Relaxed surfaces of MnN (Cm)

Miller indices refer to the conventional cell with roughly a = 9.3 Å, b = 12.6 Å, c = 9.4 Å, beta = 89.3°. A slab's termination, or an adsorbate's site, needn't be the most stable one. Unless it was free, the lattice is the bulk crystal's, which may come from another functional.

A (010) slab (58 Mn and 58 N atoms, net moment 8.3 μB), relaxed in RPBE:
116
Lattice="9.3627 0 0 0.1171 9.2772 0 0 0 25.0671" pbc="T T F"
N 0.027 0.01 6.982
Mn 4.673 0.006 7.343
Mn 1.797 0.883 7.293
N 6.586 0.923 7.35
N 3.722 1.828 7.349
Mn 8.506 1.772 7.339
Mn 5.676 2.791 7.318
Mn 2.85 3.702 7.324
N 7.546 3.701 7.318
N 4.736 4.635 7.314
Mn 9.412 4.648 7.314
N 1.937 5.578 7.307
Mn 6.632 5.578 7.325
Mn 3.816 6.475 7.327
N 8.516 6.521 7.337
N 5.709 7.43 7.331
Mn 0.997 7.508 7.347
N 0.978 2.736 7.372
N 2.884 8.381 7.381
Mn 7.667 8.392 7.375
Mn 6.632 0.921 9.398
Mn 3.745 1.841 9.385
N 8.45 1.936 9.424
Mn 0.92 2.841 9.394
N 5.693 2.802 9.429
N 2.824 3.665 9.429
Mn 7.573 3.68 9.383
Mn 4.771 4.597 9.399
N 9.393 4.67 9.409
Mn 1.922 5.593 9.374
N 6.635 5.581 9.43
N 3.836 6.455 9.423
Mn 8.518 6.58 9.396
N 1.077 7.366 9.42
Mn 5.686 7.405 9.39
Mn 2.916 8.282 9.402
N 7.485 8.302 9.414
N 4.742 9.273 9.432
N 0.975 2.755 11.446
Mn 9.416 4.631 11.442
N 1.931 5.568 11.428
Mn 1.007 7.459 11.441
Mn 7.658 8.38 11.439
Mn 4.671 0.004 11.493
Mn 1.824 0.897 11.505
N 6.581 0.93 11.474
N 3.727 1.836 11.459
Mn 8.492 1.816 11.454
Mn 5.658 2.79 11.501
Mn 2.83 3.705 11.482
N 7.557 3.713 11.478
N 4.733 4.636 11.482
Mn 6.649 5.569 11.491
Mn 3.808 6.486 11.485
N 8.524 6.504 11.468
N 5.698 7.415 11.479
N 2.882 8.364 11.462
N 0.017 0.005 11.607
N 0.076 4.644 13.46
N 1.872 0.929 13.639
Mn 6.59 0.93 13.576
Mn 3.75 1.848 13.582
N 8.466 1.866 13.599
Mn 0.949 2.82 13.626
N 5.639 2.776 13.588
N 2.824 3.726 13.605
Mn 7.6 3.742 13.628
Mn 4.729 4.642 13.574
Mn 1.882 5.536 13.562
N 6.64 5.569 13.593
N 3.785 6.475 13.608
Mn 8.551 6.454 13.613
N 1.033 7.394 13.621
Mn 5.716 7.429 13.566
Mn 2.888 8.344 13.585
N 7.616 8.352 13.59
N 4.792 9.274 13.585
Mn 9.475 9.27 13.625
N 6.576 0.942 15.637
N 3.777 1.817 15.644
N 1.018 2.727 15.647
N 4.684 4.634 15.635
N 8.508 6.575 15.643
N 5.752 7.44 15.638
N 2.883 8.304 15.638
N 9.334 0.031 15.658
Mn 1.863 0.954 15.693
Mn 8.459 1.942 15.671
Mn 5.628 2.767 15.677
Mn 2.857 3.643 15.665
N 7.427 3.663 15.653
Mn 6.691 5.56 15.669
Mn 3.803 6.48 15.682
Mn 0.978 7.48 15.673
Mn 7.631 8.319 15.684
Mn 4.829 9.236 15.668
Mn 6.573 0.94 17.743
Mn 3.757 1.837 17.741
N 8.458 1.882 17.73
N 5.651 2.791 17.736
Mn 0.939 2.869 17.721
N 2.826 3.742 17.686
Mn 7.608 3.754 17.692
Mn 4.732 4.644 17.724
N 6.644 5.561 17.717
Mn 8.565 6.411 17.728
N 3.78 6.466 17.718
N 1.037 7.375 17.695
Mn 5.735 7.43 17.749
Mn 2.909 8.341 17.743
N 7.605 8.339 17.749
Mn 9.353 0.01 17.753
N 1.878 0.939 17.76
Mn 1.856 5.521 17.774
N 4.795 9.274 17.754
N 0.086 4.648 18.085

A (010) slab with H added as an adsorbate (1 H, 58 Mn and 58 N atoms, net moment 8.5 μB), relaxed in RPBE with the first 78 atoms held:
117
Lattice="0.1171 9.2772 0 -9.3627 0 0 0 0 25.0671" pbc="T T F"
N -9.336 0.01 5.732
Mn -7.565 0.883 6.043
Mn -4.69 0.006 6.093
N -2.777 0.923 6.1
N -5.641 1.828 6.099
Mn -0.856 1.772 6.089
N -8.385 2.736 6.122
Mn -3.687 2.791 6.068
Mn -6.512 3.702 6.074
N -1.816 3.701 6.068
N -4.627 4.635 6.064
Mn 0.049 4.648 6.064
N -7.426 5.578 6.057
Mn -2.731 5.578 6.075
Mn -5.547 6.475 6.077
N -0.847 6.521 6.087
N -3.653 7.43 6.081
Mn -8.366 7.508 6.097
N -6.478 8.381 6.131
Mn -1.696 8.392 6.125
Mn -2.731 0.921 8.148
Mn -5.618 1.841 8.135
Mn -8.443 2.841 8.144
Mn -1.79 3.68 8.133
Mn -4.592 4.597 8.149
Mn -7.441 5.593 8.124
Mn -0.845 6.58 8.146
Mn -3.676 7.405 8.14
N -0.913 1.936 8.174
N -3.67 2.802 8.179
N -6.539 3.665 8.179
N 0.03 4.67 8.159
N -2.728 5.581 8.18
N -5.527 6.455 8.173
N -8.286 7.366 8.17
Mn -6.447 8.282 8.152
N -1.878 8.302 8.164
N -4.62 9.273 8.182
Mn -4.692 0.004 10.243
N -2.782 0.93 10.224
N -5.636 1.836 10.209
Mn -0.87 1.816 10.204
N -8.388 2.755 10.196
Mn -6.533 3.705 10.232
N -1.806 3.713 10.228
N -4.629 4.636 10.232
Mn 0.054 4.631 10.192
N -7.432 5.568 10.178
Mn -2.714 5.569 10.241
Mn -5.555 6.486 10.235
N -0.838 6.504 10.218
N -3.665 7.415 10.229
Mn -8.356 7.459 10.191
N -6.48 8.364 10.212
Mn -1.705 8.38 10.189
Mn -7.539 0.897 10.255
Mn -3.705 2.79 10.251
N -9.346 0.005 10.357
N -9.287 4.644 12.21
Mn -2.773 0.93 12.326
Mn -5.613 1.848 12.332
N -0.897 1.866 12.349
N -3.724 2.776 12.338
Mn -4.633 4.642 12.324
Mn -7.48 5.536 12.312
N -2.723 5.569 12.343
Mn -3.646 7.429 12.316
Mn -6.474 8.344 12.335
N -1.747 8.352 12.34
N -4.571 9.274 12.335
N -7.49 0.929 12.389
Mn -8.414 2.82 12.376
N -6.539 3.726 12.355
Mn -1.763 3.742 12.378
N -5.578 6.475 12.358
Mn -0.812 6.454 12.363
N -8.33 7.394 12.371
Mn 0.112 9.27 12.375
N -0.03 0.03 14.407
N -2.785 0.938 14.39
Mn -7.502 0.963 14.432
N -5.585 1.819 14.393
Mn -0.907 1.947 14.426
N -8.348 2.736 14.396
Mn -3.745 2.76 14.408
Mn -6.504 3.646 14.417
N -1.937 3.661 14.411
N -4.678 4.633 14.385
Mn -2.671 5.555 14.425
Mn -5.553 6.485 14.409
N -0.848 6.567 14.394
N -3.612 7.439 14.388
Mn -8.381 7.483 14.425
N -6.477 8.31 14.388
Mn -1.73 8.307 14.424
Mn -4.533 9.234 14.419
Mn -1.859 3.702 16.445
Mn -0.01 0.008 16.501
N -7.484 0.941 16.514
Mn -2.793 0.93 16.496
Mn -5.596 1.841 16.489
N -0.904 1.879 16.496
Mn -8.388 2.776 16.484
N -3.712 2.788 16.496
N -6.539 3.741 16.451
Mn -4.63 4.643 16.479
Mn -7.402 5.574 16.522
N -2.722 5.564 16.489
N -5.59 6.467 16.477
Mn -0.849 6.496 16.491
N -8.325 7.38 16.459
Mn -3.634 7.43 16.494
Mn -6.454 8.347 16.494
N -1.758 8.338 16.508
N -4.568 9.273 16.509
N -9.28 4.645 17.037
H -9.298 4.631 18.07

A (010) slab with OH added as an adsorbate (1 H, 58 Mn, 58 N and 1 O atoms, net moment 8.5 μB), relaxed in RPBE with the first 78 atoms held:
118
Lattice="0.1171 9.2772 0 -9.3627 0 0 0 0 25.0671" pbc="T T F"
N -9.336 0.01 5.732
Mn -7.565 0.883 6.043
Mn -4.69 0.006 6.093
N -2.777 0.923 6.1
N -5.641 1.828 6.099
Mn -0.856 1.772 6.089
N -8.385 2.736 6.122
Mn -3.687 2.791 6.068
Mn -6.512 3.702 6.074
N -1.816 3.701 6.068
N -4.627 4.635 6.064
Mn 0.049 4.648 6.064
N -7.426 5.578 6.057
Mn -2.731 5.578 6.075
Mn -5.547 6.475 6.077
N -0.847 6.521 6.087
N -3.653 7.43 6.081
Mn -8.366 7.508 6.097
N -6.478 8.381 6.131
Mn -1.696 8.392 6.125
Mn -2.731 0.921 8.148
Mn -5.618 1.841 8.135
Mn -8.443 2.841 8.144
Mn -1.79 3.68 8.133
Mn -4.592 4.597 8.149
Mn -7.441 5.593 8.124
Mn -0.845 6.58 8.146
Mn -3.676 7.405 8.14
N -0.913 1.936 8.174
N -3.67 2.802 8.179
N -6.539 3.665 8.179
N 0.03 4.67 8.159
N -2.728 5.581 8.18
N -5.527 6.455 8.173
N -8.286 7.366 8.17
Mn -6.447 8.282 8.152
N -1.878 8.302 8.164
N -4.62 9.273 8.182
Mn -4.692 0.004 10.243
N -2.782 0.93 10.224
N -5.636 1.836 10.209
Mn -0.87 1.816 10.204
N -8.388 2.755 10.196
Mn -6.533 3.705 10.232
N -1.806 3.713 10.228
N -4.629 4.636 10.232
Mn 0.054 4.631 10.192
N -7.432 5.568 10.178
Mn -2.714 5.569 10.241
Mn -5.555 6.486 10.235
N -0.838 6.504 10.218
N -3.665 7.415 10.229
Mn -8.356 7.459 10.191
N -6.48 8.364 10.212
Mn -1.705 8.38 10.189
Mn -7.539 0.897 10.255
Mn -3.705 2.79 10.251
N -9.346 0.005 10.357
N -9.287 4.644 12.21
Mn -2.773 0.93 12.326
Mn -5.613 1.848 12.332
N -0.897 1.866 12.349
N -3.724 2.776 12.338
Mn -4.633 4.642 12.324
Mn -7.48 5.536 12.312
N -2.723 5.569 12.343
Mn -3.646 7.429 12.316
Mn -6.474 8.344 12.335
N -1.747 8.352 12.34
N -4.571 9.274 12.335
N -7.49 0.929 12.389
Mn -8.414 2.82 12.376
N -6.539 3.726 12.355
Mn -1.763 3.742 12.378
N -5.578 6.475 12.358
Mn -0.812 6.454 12.363
N -8.33 7.394 12.371
Mn 0.112 9.27 12.375
N -0.028 0.037 14.403
N -2.788 0.945 14.385
Mn -7.495 0.96 14.442
N -5.586 1.815 14.393
Mn -0.906 1.939 14.42
N -8.344 2.728 14.396
Mn -3.738 2.765 14.429
Mn -6.509 3.642 14.413
N -1.941 3.663 14.403
N -4.681 4.629 14.384
Mn -2.677 5.559 14.432
Mn -5.529 6.494 14.444
N -0.853 6.575 14.39
Mn -8.387 7.487 14.421
N -6.482 8.303 14.384
Mn -4.537 9.24 14.431
N -3.609 7.443 14.498
Mn -1.75 8.306 14.461
N -6.544 3.74 16.432
Mn -1.752 3.749 16.44
N -2.712 5.554 16.44
N -5.643 6.439 16.422
N -8.331 7.371 16.436
N -4.694 0.01 16.452
Mn -0.001 0.012 16.506
N -7.482 0.941 16.502
Mn -2.79 0.946 16.496
Mn -5.609 1.84 16.493
N -0.906 1.879 16.474
N -3.717 2.791 16.48
Mn -8.427 2.865 16.474
Mn -4.645 4.647 16.472
Mn -7.515 5.518 16.516
Mn -0.787 6.4 16.464
Mn -6.455 8.333 16.495
N -1.724 8.351 16.468
Mn -3.61 7.437 16.691
N -9.295 4.639 16.832
O -3.702 7.453 18.559
H -3.113 6.798 18.971

A (010) slab (58 Mn and 58 N atoms, net moment 8.3 μB), relaxed in RPBE with the first 78 atoms held:
116
Lattice="0.1171 9.2772 0 -9.3627 0 0 0 0 25.0671" pbc="T T F"
N -9.336 0.01 5.732
Mn -7.565 0.883 6.043
Mn -4.69 0.006 6.093
N -2.777 0.923 6.1
N -5.641 1.828 6.099
Mn -0.856 1.772 6.089
N -8.385 2.736 6.122
Mn -3.687 2.791 6.068
Mn -6.512 3.702 6.074
N -1.816 3.701 6.068
N -4.627 4.635 6.064
Mn 0.049 4.648 6.064
N -7.426 5.578 6.057
Mn -2.731 5.578 6.075
Mn -5.547 6.475 6.077
N -0.847 6.521 6.087
N -3.653 7.43 6.081
Mn -8.366 7.508 6.097
N -6.478 8.381 6.131
Mn -1.696 8.392 6.125
Mn -2.731 0.921 8.148
Mn -5.618 1.841 8.135
Mn -8.443 2.841 8.144
Mn -1.79 3.68 8.133
Mn -4.592 4.597 8.149
Mn -7.441 5.593 8.124
Mn -0.845 6.58 8.146
Mn -3.676 7.405 8.14
N -0.913 1.936 8.174
N -3.67 2.802 8.179
N -6.539 3.665 8.179
N 0.03 4.67 8.159
N -2.728 5.581 8.18
N -5.527 6.455 8.173
N -8.286 7.366 8.17
Mn -6.447 8.282 8.152
N -1.878 8.302 8.164
N -4.62 9.273 8.182
Mn -4.692 0.004 10.243
N -2.782 0.93 10.224
N -5.636 1.836 10.209
Mn -0.87 1.816 10.204
N -8.388 2.755 10.196
Mn -6.533 3.705 10.232
N -1.806 3.713 10.228
N -4.629 4.636 10.232
Mn 0.054 4.631 10.192
N -7.432 5.568 10.178
Mn -2.714 5.569 10.241
Mn -5.555 6.486 10.235
N -0.838 6.504 10.218
N -3.665 7.415 10.229
Mn -8.356 7.459 10.191
N -6.48 8.364 10.212
Mn -1.705 8.38 10.189
Mn -7.539 0.897 10.255
Mn -3.705 2.79 10.251
N -9.346 0.005 10.357
N -9.287 4.644 12.21
Mn -2.773 0.93 12.326
Mn -5.613 1.848 12.332
N -0.897 1.866 12.349
N -3.724 2.776 12.338
Mn -4.633 4.642 12.324
Mn -7.48 5.536 12.312
N -2.723 5.569 12.343
Mn -3.646 7.429 12.316
Mn -6.474 8.344 12.335
N -1.747 8.352 12.34
N -4.571 9.274 12.335
N -7.49 0.929 12.389
Mn -8.414 2.82 12.376
N -6.539 3.726 12.355
Mn -1.763 3.742 12.378
N -5.578 6.475 12.358
Mn -0.812 6.454 12.363
N -8.33 7.394 12.371
Mn 0.112 9.27 12.375
N -0.029 0.032 14.408
N -2.785 0.943 14.387
Mn -7.5 0.954 14.446
N -5.584 1.815 14.395
Mn -0.905 1.943 14.421
N -8.344 2.726 14.397
Mn -3.736 2.767 14.431
Mn -6.505 3.64 14.415
N -1.938 3.663 14.403
N -4.681 4.632 14.385
Mn -2.674 5.562 14.422
Mn -5.561 6.48 14.434
N -0.853 6.577 14.392
N -3.609 7.441 14.389
Mn -8.385 7.482 14.423
N -6.481 8.303 14.388
Mn -1.729 8.319 14.437
Mn -4.533 9.235 14.419
N -6.537 3.742 16.436
Mn -1.751 3.753 16.443
N -8.326 7.375 16.444
Mn -0.008 0.009 16.504
N -7.484 0.938 16.51
Mn -2.79 0.939 16.492
Mn -5.605 1.838 16.492
N -0.904 1.884 16.479
N -3.712 2.791 16.486
Mn -8.424 2.87 16.471
Mn -4.63 4.646 16.474
Mn -7.508 5.52 16.524
N -2.718 5.562 16.467
Mn -0.798 6.411 16.481
N -5.575 6.469 16.468
Mn -3.627 7.43 16.501
Mn -6.452 8.34 16.493
N -1.757 8.34 16.5
N -4.567 9.274 16.502
N -9.277 4.647 16.835
